Relaxed surfaces of Ti7O13 (P-1)

Miller indices refer to the conventional cell with roughly a = 5.5 Å, b = 7.1 Å, c = 11.3 Å, alpha = 83.7°, beta = 89.5°, gamma = 71.5°. A slab's termination, or an adsorbate's site, needn't be the most stable one. Unless it was free, the lattice is the bulk crystal's, which may come from another functional.

A (103) slab with CO added as an adsorbate (CO79Ti42, net moment 4 μB), relaxed in r2SCAN+U with the first 38 atoms held:
122
Lattice="7.1472 0 0 3.0852 19.7128 0 0 0 23.8042" pbc="T T F"
O 3.062 2.652 6.142
O 4.273 5.435 6.24
O 5.696 18.05 6.417
O 5.472 8.118 6.482
O 6.553 10.868 6.623
O 7.613 13.624 6.809
O 8.388 16.41 6.839
O 9.757 19.122 6.866
O 4.299 0.468 7.011
Ti 7.6 18.152 7.009
O 0.678 2.029 7.204
O 5.568 3.076 7.219
Ti 3.696 4.015 7.201
Ti 6.058 1.169 7.39
Ti 2.59 1.425 7.386
O 1.848 4.737 7.381
O 6.697 5.743 7.42
Ti 4.923 6.648 7.433
Ti 4.233 18.279 7.423
O 7.927 8.597 7.53
O 3.118 7.544 7.648
Ti 6.111 9.357 7.616
O 1.964 11.237 7.638
Ti 7.272 3.932 7.655
Ti 7.355 12.012 7.733
Ti 1.312 6.655 7.846
Ti 8.338 14.911 7.818
O 4.231 10.223 7.923
O 2.95 13.896 7.946
Ti 2.48 9.266 8.054
Ti 4.682 14.888 8.11
Ti 3.67 11.993 8.231
O 5.375 12.951 8.248
O 3.972 16.65 8.249
O 4.941 19.558 8.483
O 3.12 2.535 8.668
O 6.596 15.465 8.722
O 4.315 5.182 8.793
O 7.768 18.102 9.021
O 5.627 7.934 9.051
O 6.786 10.675 9.147
O 5.977 1.004 9.195
O 7.858 13.303 9.427
O 7.275 3.838 9.471
O 1.215 6.51 9.685
O 9.039 15.75 9.792
O 2.371 9.266 9.875
O 3.311 12.012 9.991
O 4.381 14.717 10.079
Ti 7.131 16.712 10.119
Ti 6.18 13.742 10.188
O 3.123 18.47 10.317
Ti 2.484 13.893 10.353
Ti 3.585 16.634 10.448
O 5.429 17.389 10.398
Ti 8.422 19.337 10.402
O 3.599 0.358 10.541
O 1.202 1.457 10.593
Ti 4.3 5.004 10.633
Ti 3.037 2.339 10.652
Ti 6.593 2.319 10.659
O 4.868 3.194 10.74
Ti 4.879 19.401 10.67
O 2.503 4.308 10.804
Ti 7.899 5.072 10.911
O 3.756 6.931 10.913
Ti 5.552 7.756 10.871
O 6.063 5.888 11.004
Ti 6.647 10.487 10.999
Ti 2.007 7.656 11.11
O 4.795 9.578 11.212
Ti 2.993 10.54 11.246
O 5.905 12.397 11.341
O 6.81 15.09 11.378
O 7.307 8.57 11.466
O 7.931 17.781 11.552
O 8.451 11.105 11.787
O 5.96 0.787 11.867
O 7.238 3.621 12.121
O 2.337 13.772 12.154
O 3.536 16.422 12.251
O 1.422 6.219 12.402
O 4.852 19.169 12.511
O 2.956 2.108 12.642
O 2.592 8.984 12.573
O 3.704 11.478 12.768
O 4.276 4.815 12.902
O 5.199 7.683 13.132
O 6.348 10.415 13.126
Ti 6.67 15.06 13.252
Ti 8.029 9.405 13.447
Ti 4.499 9.546 13.357
Ti 5.453 12.258 13.366
Ti 7.843 17.659 13.436
Ti 8.927 12.359 13.519
O 4.926 14.184 13.452
O 6.046 16.794 13.643
Ti 5.954 0.695 13.678
O 7.22 13.137 13.67
Ti 3.11 14.965 13.705
O 8.355 15.748 13.777
Ti 3.481 3.213 13.921
Ti 7.146 3.451 13.904
Ti 4.226 17.702 13.871
O 9.598 18.596 13.869
O 7.309 19.592 13.921
Ti 4.899 6.124 13.954
Ti 2.397 0.607 14.093
O 0.501 1.57 14.092
O 5.392 2.614 14.129
Ti 1.473 6.163 14.226
O 1.753 4.175 14.304
O 8.693 10.741 14.434
O 6.617 5.309 14.47
O 7.953 7.892 14.464
O 2.639 13.444 14.655
O 3.253 6.364 14.808
O 3.665 16.262 14.835
C 4.754 10.723 15.084
O 4.879 18.922 15.062
O 3.011 1.987 15.16
O 5.131 11.721 15.587

A (103) slab with CO added as an adsorbate (CO79Ti42, net moment 6 μB), relaxed in r2SCAN+U with the first 38 atoms held:
122
Lattice="7.1472 0 0 3.0852 19.7128 0 0 0 23.8042" pbc="T T F"
O 3.062 2.652 6.142
O 4.273 5.435 6.24
O 5.696 18.05 6.417
O 5.472 8.118 6.482
O 6.553 10.868 6.623
O 7.613 13.624 6.809
O 8.388 16.41 6.839
O 9.757 19.122 6.866
O 4.299 0.468 7.011
Ti 7.6 18.152 7.009
O 0.678 2.029 7.204
O 5.568 3.076 7.219
Ti 3.696 4.015 7.201
Ti 6.058 1.169 7.39
Ti 2.59 1.425 7.386
O 1.848 4.737 7.381
O 6.697 5.743 7.42
Ti 4.923 6.648 7.433
Ti 4.233 18.279 7.423
O 7.927 8.597 7.53
O 3.118 7.544 7.648
Ti 6.111 9.357 7.616
O 1.964 11.237 7.638
Ti 7.272 3.932 7.655
Ti 7.355 12.012 7.733
Ti 1.312 6.655 7.846
Ti 8.338 14.911 7.818
O 4.231 10.223 7.923
O 2.95 13.896 7.946
Ti 2.48 9.266 8.054
Ti 4.682 14.888 8.11
Ti 3.67 11.993 8.231
O 5.375 12.951 8.248
O 3.972 16.65 8.249
O 4.941 19.558 8.483
O 3.12 2.535 8.668
O 6.596 15.465 8.722
O 4.315 5.182 8.793
O 7.774 18.094 9.04
O 5.636 7.934 9.062
O 5.974 0.997 9.197
O 6.798 10.656 9.152
O 7.9 13.295 9.413
O 7.286 3.846 9.472
O 1.214 6.514 9.701
O 9.028 15.752 9.805
O 2.334 9.25 9.86
O 3.311 12.04 9.982
Ti 6.202 13.833 10.084
O 4.352 14.754 10.093
Ti 7.129 16.692 10.173
O 3.125 18.474 10.322
Ti 2.485 13.89 10.367
Ti 3.575 16.619 10.447
O 5.425 17.392 10.406
Ti 8.414 19.303 10.393
O 3.597 0.358 10.539
O 1.21 1.454 10.599
Ti 3.046 2.331 10.649
Ti 4.295 4.996 10.623
Ti 6.605 2.32 10.654
O 4.873 3.197 10.741
Ti 4.879 19.39 10.662
O 2.504 4.302 10.808
Ti 7.91 5.063 10.899
O 3.766 6.93 10.92
Ti 5.568 7.716 10.873
O 6.068 5.867 10.992
Ti 6.677 10.451 10.965
Ti 2.014 7.679 11.127
O 4.812 9.577 11.244
Ti 2.972 10.53 11.267
O 5.848 12.305 11.358
O 6.847 15.147 11.449
O 7.298 8.582 11.54
O 7.92 17.801 11.588
O 5.965 0.792 11.856
O 8.394 11.032 11.957
O 7.249 3.627 12.129
O 2.342 13.698 12.187
O 3.528 16.415 12.268
O 1.415 6.209 12.407
O 4.853 19.168 12.518
O 2.954 2.115 12.647
O 2.612 8.932 12.68
O 4.272 4.806 12.913
O 5.218 7.632 13.087
O 3.755 11.457 13.09
Ti 5.466 12.352 13.101
Ti 4.473 9.457 13.234
Ti 6.688 15.073 13.259
O 6.167 10.424 13.405
O 4.922 14.136 13.397
Ti 8.01 9.436 13.506
Ti 7.838 17.688 13.52
Ti 8.949 12.343 13.608
O 6.025 16.778 13.649
Ti 5.96 0.713 13.655
O 7.182 13.116 13.697
Ti 3.062 14.989 13.708
O 8.373 15.74 13.784
Ti 3.487 3.206 13.929
Ti 7.16 3.456 13.908
Ti 4.229 17.704 13.856
O 9.615 18.619 13.885
O 7.313 19.641 13.903
Ti 4.907 6.098 13.959
Ti 2.386 0.613 14.088
O 0.515 1.578 14.092
O 5.402 2.622 14.135
Ti 1.482 6.172 14.22
O 1.763 4.193 14.321
O 6.618 5.308 14.485
O 7.927 7.896 14.484
O 8.66 10.73 14.546
O 2.596 13.498 14.718
O 3.266 6.4 14.805
O 3.67 16.252 14.84
O 4.915 18.905 15.063
O 3.009 1.987 15.169
C 7.657 17.608 15.957
O 7.56 17.591 17.074

A (103) slab with CO added as an adsorbate (CO79Ti42, net moment 6 μB), relaxed in r2SCAN+U with the first 38 atoms held:
122
Lattice="7.1472 0 0 3.0852 19.7128 0 0 0 23.8042" pbc="T T F"
O 3.062 2.652 6.142
O 4.273 5.435 6.24
O 5.696 18.05 6.417
O 5.472 8.118 6.482
O 6.553 10.868 6.623
O 7.613 13.624 6.809
O 8.388 16.41 6.839
O 9.757 19.122 6.866
O 4.299 0.468 7.011
Ti 7.6 18.152 7.009
O 0.678 2.029 7.204
O 5.568 3.076 7.219
Ti 3.696 4.015 7.201
Ti 6.058 1.169 7.39
Ti 2.59 1.425 7.386
O 1.848 4.737 7.381
O 6.697 5.743 7.42
Ti 4.923 6.648 7.433
Ti 4.233 18.279 7.423
O 7.927 8.597 7.53
O 3.118 7.544 7.648
Ti 6.111 9.357 7.616
O 1.964 11.237 7.638
Ti 7.272 3.932 7.655
Ti 7.355 12.012 7.733
Ti 1.312 6.655 7.846
Ti 8.338 14.911 7.818
O 4.231 10.223 7.923
O 2.95 13.896 7.946
Ti 2.48 9.266 8.054
Ti 4.682 14.888 8.11
Ti 3.67 11.993 8.231
O 5.375 12.951 8.248
O 3.972 16.65 8.249
O 4.941 19.558 8.483
O 3.12 2.535 8.668
O 6.596 15.465 8.722
O 4.315 5.182 8.793
O 7.776 18.1 9.028
O 5.637 7.933 9.058
O 5.978 1.008 9.197
O 6.794 10.663 9.156
O 7.898 13.301 9.418
O 7.284 3.84 9.474
O 1.213 6.513 9.699
O 9.029 15.753 9.799
O 2.332 9.25 9.858
O 3.315 12.048 9.983
Ti 6.199 13.822 10.113
O 4.357 14.755 10.094
Ti 7.119 16.684 10.148
O 3.124 18.477 10.319
Ti 2.486 13.894 10.361
Ti 3.575 16.619 10.446
O 5.428 17.396 10.403
Ti 8.421 19.317 10.374
O 3.598 0.356 10.541
O 1.207 1.454 10.601
Ti 4.296 4.999 10.623
Ti 3.045 2.328 10.651
Ti 6.601 2.321 10.668
O 4.871 3.195 10.744
Ti 4.877 19.392 10.667
O 2.502 4.301 10.808
Ti 7.91 5.062 10.898
O 3.764 6.93 10.917
Ti 5.573 7.717 10.87
O 6.068 5.867 10.989
Ti 6.666 10.472 10.974
Ti 2.013 7.68 11.125
O 4.805 9.575 11.236
Ti 2.969 10.537 11.263
O 5.861 12.313 11.405
O 7.296 8.588 11.533
O 6.855 15.164 11.453
O 7.935 17.8 11.563
O 5.959 0.785 11.867
O 8.391 11.042 11.956
O 7.246 3.629 12.132
O 2.341 13.713 12.18
O 3.53 16.426 12.267
O 1.411 6.211 12.406
O 4.853 19.166 12.522
O 2.957 2.106 12.649
O 2.608 8.937 12.674
O 4.272 4.801 12.913
O 5.217 7.625 13.08
O 3.745 11.457 13.065
Ti 4.475 9.45 13.211
Ti 5.446 12.369 13.173
Ti 6.702 15.098 13.269
O 6.169 10.398 13.403
O 4.93 14.169 13.378
Ti 7.849 17.699 13.433
Ti 8.005 9.44 13.504
Ti 8.948 12.349 13.594
Ti 5.957 0.701 13.67
O 7.203 13.151 13.704
Ti 3.057 15.008 13.704
O 6.059 16.819 13.679
O 8.388 15.782 13.802
Ti 3.484 3.203 13.929
Ti 7.157 3.451 13.911
Ti 4.239 17.71 13.871
O 9.604 18.6 13.891
O 7.309 19.603 13.927
Ti 4.903 6.096 13.957
Ti 2.39 0.61 14.098
O 0.508 1.575 14.094
O 5.397 2.615 14.136
Ti 1.476 6.17 14.218
O 1.759 4.189 14.319
O 6.618 5.307 14.485
O 7.929 7.899 14.481
O 8.655 10.741 14.543
O 2.623 13.496 14.707
O 3.261 6.398 14.802
O 3.701 16.243 14.839
O 4.878 18.927 15.073
O 3.01 1.988 15.172
C 5.114 12.31 15.65
O 5.022 12.373 16.767

A (103) slab with CO added as an adsorbate (CO79Ti42, net moment 6 μB), relaxed in r2SCAN+U with the first 38 atoms held:
122
Lattice="7.1472 0 0 3.0852 19.7128 0 0 0 23.8042" pbc="T T F"
O 3.062 2.652 6.142
O 4.273 5.435 6.24
O 5.696 18.05 6.417
O 5.472 8.118 6.482
O 6.553 10.868 6.623
O 7.613 13.624 6.809
O 8.388 16.41 6.839
O 9.757 19.122 6.866
O 4.299 0.468 7.011
Ti 7.6 18.152 7.009
O 0.678 2.029 7.204
O 5.568 3.076 7.219
Ti 3.696 4.015 7.201
Ti 6.058 1.169 7.39
Ti 2.59 1.425 7.386
O 1.848 4.737 7.381
O 6.697 5.743 7.42
Ti 4.923 6.648 7.433
Ti 4.233 18.279 7.423
O 7.927 8.597 7.53
O 3.118 7.544 7.648
Ti 6.111 9.357 7.616
O 1.964 11.237 7.638
Ti 7.272 3.932 7.655
Ti 7.355 12.012 7.733
Ti 1.312 6.655 7.846
Ti 8.338 14.911 7.818
O 4.231 10.223 7.923
O 2.95 13.896 7.946
Ti 2.48 9.266 8.054
Ti 4.682 14.888 8.11
Ti 3.67 11.993 8.231
O 5.375 12.951 8.248
O 3.972 16.65 8.249
O 4.941 19.558 8.483
O 3.12 2.535 8.668
O 6.596 15.465 8.722
O 4.315 5.182 8.793
O 7.773 18.098 9.03
O 5.635 7.939 9.06
O 5.977 1.007 9.197
O 6.801 10.657 9.152
O 7.899 13.301 9.415
O 7.284 3.841 9.474
O 1.218 6.515 9.703
O 9.028 15.751 9.804
O 2.336 9.256 9.859
O 3.309 12.041 9.983
Ti 6.204 13.837 10.096
O 4.355 14.754 10.092
Ti 7.12 16.684 10.157
O 3.123 18.476 10.32
Ti 2.486 13.889 10.364
Ti 3.574 16.619 10.449
O 5.427 17.394 10.404
Ti 8.418 19.317 10.373
O 3.596 0.355 10.541
O 1.206 1.454 10.601
Ti 4.297 5.001 10.623
Ti 3.043 2.331 10.651
Ti 6.6 2.322 10.669
O 4.87 3.196 10.744
Ti 4.876 19.392 10.668
O 2.501 4.303 10.807
Ti 7.905 5.066 10.894
O 3.763 6.928 10.917
Ti 5.563 7.732 10.879
O 6.067 5.869 10.989
Ti 6.67 10.444 10.964
Ti 2.022 7.69 11.13
O 4.811 9.58 11.26
Ti 2.992 10.524 11.272
O 5.853 12.303 11.356
O 7.306 8.588 11.539
O 6.845 15.159 11.46
O 7.934 17.799 11.566
O 5.957 0.785 11.867
O 8.396 11.024 11.955
O 7.246 3.63 12.131
O 2.335 13.704 12.181
O 3.529 16.42 12.267
O 1.41 6.208 12.402
O 4.851 19.163 12.521
O 2.957 2.105 12.649
O 2.631 8.939 12.686
O 4.273 4.803 12.912
O 5.23 7.631 13.06
O 3.759 11.46 13.074
Ti 5.462 12.358 13.098
Ti 4.468 9.447 13.323
Ti 6.69 15.09 13.28
O 6.164 10.416 13.414
O 4.924 14.141 13.386
Ti 7.845 17.689 13.437
Ti 8.01 9.444 13.501
Ti 8.943 12.347 13.598
Ti 5.955 0.699 13.669
O 7.182 13.122 13.695
Ti 3.059 14.993 13.711
O 6.053 16.812 13.682
O 8.38 15.769 13.799
Ti 3.483 3.203 13.929
Ti 7.155 3.45 13.91
Ti 4.909 6.105 13.944
Ti 4.232 17.706 13.871
O 9.6 18.596 13.888
O 7.308 19.599 13.927
Ti 2.391 0.606 14.097
O 0.506 1.574 14.091
O 5.396 2.614 14.134
Ti 1.479 6.17 14.213
O 1.758 4.19 14.319
O 6.615 5.311 14.478
O 7.939 7.901 14.482
O 8.652 10.738 14.546
O 2.599 13.494 14.709
O 3.262 6.402 14.794
O 3.696 16.239 14.838
O 4.873 18.925 15.07
O 3.008 1.986 15.17
C 3.984 9.337 15.512
O 3.736 9.315 16.611

A (103) slab with H2O added as an adsorbate (H2O79Ti42, net moment 6 μB), relaxed in r2SCAN+U with the first 38 atoms held:
123
Lattice="7.1472 0 0 3.0852 19.7128 0 0 0 23.8042" pbc="T T F"
O 3.062 2.652 6.142
O 4.273 5.435 6.24
O 5.696 18.05 6.417
O 5.472 8.118 6.482
O 6.553 10.868 6.623
O 7.613 13.624 6.809
O 8.388 16.41 6.839
O 9.757 19.122 6.866
O 4.299 0.468 7.011
Ti 7.6 18.152 7.009
O 0.678 2.029 7.204
O 5.568 3.076 7.219
Ti 3.696 4.015 7.201
Ti 6.058 1.169 7.39
Ti 2.59 1.425 7.386
O 1.848 4.737 7.381
O 6.697 5.743 7.42
Ti 4.923 6.648 7.433
Ti 4.233 18.279 7.423
O 7.927 8.597 7.53
O 3.118 7.544 7.648
Ti 6.111 9.357 7.616
O 1.964 11.237 7.638
Ti 7.272 3.932 7.655
Ti 7.355 12.012 7.733
Ti 1.312 6.655 7.846
Ti 8.338 14.911 7.818
O 4.231 10.223 7.923
O 2.95 13.896 7.946
Ti 2.48 9.266 8.054
Ti 4.682 14.888 8.11
Ti 3.67 11.993 8.231
O 5.375 12.951 8.248
O 3.972 16.65 8.249
O 4.941 19.558 8.483
O 3.12 2.535 8.668
O 6.596 15.465 8.722
O 4.315 5.182 8.793
O 7.775 18.096 9.029
O 5.632 7.934 9.066
O 6.794 10.657 9.15
O 5.979 1.006 9.196
O 7.898 13.299 9.416
O 7.281 3.837 9.471
O 1.211 6.518 9.698
O 9.028 15.75 9.805
O 2.33 9.259 9.859
O 3.309 12.04 9.983
Ti 6.203 13.836 10.096
O 4.355 14.754 10.093
Ti 7.123 16.682 10.157
O 3.127 18.475 10.319
Ti 2.486 13.889 10.367
Ti 3.577 16.619 10.449
O 5.43 17.392 10.402
Ti 8.42 19.315 10.371
O 3.601 0.356 10.541
O 1.211 1.454 10.607
Ti 4.293 5.001 10.624
Ti 3.048 2.329 10.67
Ti 6.602 2.318 10.664
Ti 4.88 19.392 10.663
O 4.875 3.204 10.753
O 2.501 4.304 10.803
Ti 7.91 5.065 10.884
O 3.76 6.932 10.924
Ti 5.561 7.708 10.875
O 6.061 5.865 10.977
Ti 6.664 10.45 10.962
Ti 2.01 7.691 11.126
O 4.801 9.564 11.261
Ti 2.966 10.531 11.278
O 5.842 12.308 11.359
O 7.279 8.582 11.54
O 6.848 15.157 11.46
O 7.939 17.797 11.564
O 5.963 0.783 11.862
O 8.382 11.037 11.957
O 7.26 3.629 12.118
O 2.343 13.706 12.186
O 3.536 16.423 12.269
O 1.376 6.216 12.378
O 4.865 19.159 12.517
O 2.984 2.126 12.665
O 2.597 8.94 12.688
O 4.253 4.823 12.935
O 3.753 11.455 13.088
Ti 5.457 12.358 13.104
O 5.174 7.586 13.162
Ti 4.477 9.429 13.245
Ti 6.696 15.086 13.28
O 6.155 10.426 13.416
O 4.926 14.145 13.395
Ti 7.856 17.689 13.435
Ti 7.997 9.464 13.504
Ti 8.948 12.352 13.611
Ti 5.974 0.697 13.662
O 7.182 13.126 13.698
Ti 3.066 14.997 13.714
O 6.062 16.811 13.684
O 8.386 15.77 13.8
Ti 7.195 3.449 13.895
Ti 4.244 17.705 13.87
O 9.614 18.593 13.891
O 7.327 19.601 13.925
Ti 3.506 3.214 13.979
Ti 2.407 0.607 14.087
O 0.538 1.567 14.08
Ti 4.827 6.063 14.057
O 5.435 2.596 14.156
Ti 1.379 6.208 14.19
O 1.771 4.191 14.346
O 6.647 5.305 14.466
O 7.844 7.93 14.473
O 8.652 10.749 14.555
O 2.6 13.504 14.719
O 3.125 6.517 14.778
O 3.703 16.243 14.842
O 4.891 18.928 15.066
O 3.023 1.965 15.197
O 4.273 4.493 15.801
H 4.701 3.786 16.3
H 3.475 4.78 16.265

A (103) slab with H2O added as an adsorbate (H2O79Ti42, net moment 6 μB), relaxed in r2SCAN+U with the first 38 atoms held:
123
Lattice="7.1472 0 0 3.0852 19.7128 0 0 0 23.8042" pbc="T T F"
O 3.062 2.652 6.142
O 4.273 5.435 6.24
O 5.696 18.05 6.417
O 5.472 8.118 6.482
O 6.553 10.868 6.623
O 7.613 13.624 6.809
O 8.388 16.41 6.839
O 9.757 19.122 6.866
O 4.299 0.468 7.011
Ti 7.6 18.152 7.009
O 0.678 2.029 7.204
O 5.568 3.076 7.219
Ti 3.696 4.015 7.201
Ti 6.058 1.169 7.39
Ti 2.59 1.425 7.386
O 1.848 4.737 7.381
O 6.697 5.743 7.42
Ti 4.923 6.648 7.433
Ti 4.233 18.279 7.423
O 7.927 8.597 7.53
O 3.118 7.544 7.648
Ti 6.111 9.357 7.616
O 1.964 11.237 7.638
Ti 7.272 3.932 7.655
Ti 7.355 12.012 7.733
Ti 1.312 6.655 7.846
Ti 8.338 14.911 7.818
O 4.231 10.223 7.923
O 2.95 13.896 7.946
Ti 2.48 9.266 8.054
Ti 4.682 14.888 8.11
Ti 3.67 11.993 8.231
O 5.375 12.951 8.248
O 3.972 16.65 8.249
O 4.941 19.558 8.483
O 3.12 2.535 8.668
O 6.596 15.465 8.722
O 4.315 5.182 8.793
O 7.775 18.103 9.028
O 5.637 7.932 9.058
O 5.977 1.009 9.197
O 6.792 10.665 9.159
O 7.898 13.306 9.417
O 7.284 3.839 9.474
O 1.212 6.513 9.702
O 9.03 15.756 9.793
O 2.33 9.246 9.856
O 3.313 12.051 9.984
Ti 6.199 13.817 10.117
O 4.356 14.756 10.094
Ti 7.116 16.686 10.144
O 3.123 18.478 10.318
Ti 2.486 13.898 10.357
Ti 3.573 16.62 10.441
O 5.426 17.396 10.404
Ti 8.421 19.318 10.376
O 3.596 0.356 10.543
O 1.205 1.452 10.603
Ti 4.295 5.002 10.623
Ti 3.043 2.328 10.652
Ti 6.597 2.323 10.668
O 4.869 3.197 10.746
Ti 4.877 19.394 10.667
O 2.502 4.302 10.81
Ti 7.909 5.065 10.899
O 3.763 6.929 10.917
Ti 5.574 7.725 10.87
O 6.065 5.867 10.992
Ti 6.657 10.479 10.982
Ti 2.013 7.68 11.125
O 4.8 9.571 11.231
Ti 2.974 10.536 11.256
O 5.876 12.324 11.411
O 6.862 15.165 11.448
O 7.3 8.589 11.532
O 7.935 17.8 11.564
O 5.958 0.784 11.869
O 8.395 11.053 11.948
O 7.244 3.629 12.132
O 2.314 13.729 12.175
O 3.521 16.428 12.269
O 1.41 6.21 12.408
O 4.853 19.162 12.527
O 2.957 2.104 12.65
O 2.607 8.941 12.673
O 4.272 4.803 12.916
O 3.74 11.47 13.007
O 5.21 7.634 13.089
Ti 4.473 9.469 13.224
Ti 5.43 12.372 13.191
O 4.926 14.182 13.338
Ti 6.694 15.098 13.259
O 6.182 10.396 13.357
Ti 7.853 17.7 13.431
Ti 8.003 9.437 13.493
Ti 8.916 12.349 13.57
Ti 5.958 0.702 13.672
O 7.194 13.158 13.735
Ti 3.056 15.019 13.685
O 6.06 16.817 13.676
O 8.387 15.774 13.805
Ti 3.484 3.206 13.926
Ti 7.156 3.453 13.911
Ti 4.242 17.713 13.872
O 9.607 18.599 13.898
O 7.31 19.604 13.932
Ti 4.902 6.102 13.959
Ti 2.393 0.611 14.1
O 0.508 1.575 14.096
O 5.396 2.615 14.136
Ti 1.476 6.172 14.22
O 1.76 4.189 14.319
O 6.616 5.309 14.486
O 7.928 7.902 14.48
O 8.651 10.753 14.528
O 2.663 13.463 14.701
O 3.259 6.397 14.806
O 3.706 16.232 14.836
O 4.88 18.925 15.076
O 3.009 1.989 15.171
O 4.884 12.145 15.331
H 4.031 12.657 15.354
H 5.48 12.526 15.982

A (103) slab with H2O added as an adsorbate (H2O79Ti42, net moment 6 μB), relaxed in r2SCAN+U with the first 38 atoms held:
123
Lattice="7.1472 0 0 3.0852 19.7128 0 0 0 23.8042" pbc="T T F"
O 3.062 2.652 6.142
O 4.273 5.435 6.24
O 5.696 18.05 6.417
O 5.472 8.118 6.482
O 6.553 10.868 6.623
O 7.613 13.624 6.809
O 8.388 16.41 6.839
O 9.757 19.122 6.866
O 4.299 0.468 7.011
Ti 7.6 18.152 7.009
O 0.678 2.029 7.204
O 5.568 3.076 7.219
Ti 3.696 4.015 7.201
Ti 6.058 1.169 7.39
Ti 2.59 1.425 7.386
O 1.848 4.737 7.381
O 6.697 5.743 7.42
Ti 4.923 6.648 7.433
Ti 4.233 18.279 7.423
O 7.927 8.597 7.53
O 3.118 7.544 7.648
Ti 6.111 9.357 7.616
O 1.964 11.237 7.638
Ti 7.272 3.932 7.655
Ti 7.355 12.012 7.733
Ti 1.312 6.655 7.846
Ti 8.338 14.911 7.818
O 4.231 10.223 7.923
O 2.95 13.896 7.946
Ti 2.48 9.266 8.054
Ti 4.682 14.888 8.11
Ti 3.67 11.993 8.231
O 5.375 12.951 8.248
O 3.972 16.65 8.249
O 4.941 19.558 8.483
O 3.12 2.535 8.668
O 6.596 15.465 8.722
O 4.315 5.182 8.793
O 7.778 18.097 9.029
O 5.62 7.932 9.061
O 5.977 1.011 9.199
O 6.794 10.659 9.158
O 7.902 13.308 9.412
O 7.274 3.832 9.474
O 1.208 6.516 9.693
O 9.031 15.752 9.806
O 2.333 9.224 9.859
O 3.307 12.042 9.978
Ti 6.204 13.836 10.092
O 4.357 14.757 10.091
Ti 7.121 16.677 10.159
O 3.13 18.481 10.325
Ti 2.491 13.889 10.357
Ti 3.578 16.62 10.45
O 5.432 17.396 10.403
Ti 8.417 19.312 10.369
O 3.602 0.362 10.537
O 1.21 1.457 10.61
Ti 4.29 5.015 10.612
Ti 3.044 2.345 10.66
Ti 6.594 2.319 10.672
Ti 4.883 19.396 10.668
O 4.871 3.213 10.784
O 2.505 4.313 10.83
Ti 7.884 5.071 10.889
O 3.741 6.922 10.931
Ti 5.543 7.759 10.88
O 6.051 5.87 11.017
Ti 6.647 10.44 10.982
Ti 2.004 7.674 11.123
O 4.796 9.574 11.272
Ti 2.991 10.506 11.266
O 5.839 12.313 11.342
O 7.289 8.571 11.512
O 6.849 15.154 11.458
O 7.94 17.795 11.565
O 5.958 0.779 11.873
O 8.398 11.045 11.935
O 7.267 3.606 12.149
O 2.358 13.709 12.178
O 3.548 16.421 12.27
O 1.373 6.225 12.415
O 4.879 19.161 12.524
O 2.573 8.929 12.63
O 2.982 2.103 12.661
O 4.247 4.855 13.023
O 5.235 7.633 13.102
O 3.767 11.448 13.072
Ti 5.483 12.322 13.094
O 6.232 10.435 13.312
Ti 6.699 15.069 13.279
Ti 4.442 9.482 13.442
O 4.943 14.131 13.405
Ti 7.87 17.673 13.434
Ti 8.017 9.465 13.465
Ti 8.955 12.348 13.578
Ti 5.964 0.674 13.669
O 7.201 13.122 13.684
Ti 3.083 14.975 13.71
O 6.071 16.798 13.682
O 8.394 15.753 13.789
Ti 7.228 3.38 13.914
Ti 4.256 17.681 13.869
O 9.626 18.59 13.884
O 7.331 19.587 13.941
Ti 3.512 3.182 13.955
Ti 4.971 6.134 13.98
Ti 2.42 0.578 14.098
O 0.54 1.547 14.09
O 5.438 2.622 14.149
Ti 1.315 6.167 14.201
O 1.795 4.205 14.351
O 6.668 5.335 14.479
O 7.952 7.898 14.497
O 8.664 10.741 14.534
O 2.609 13.486 14.704
O 3.708 16.233 14.841
O 3.264 6.517 14.932
O 4.897 18.909 15.072
O 3.029 1.968 15.184
H 3.352 7.473 15.21
O 3.928 9.09 15.214
H 3.229 9.639 15.595
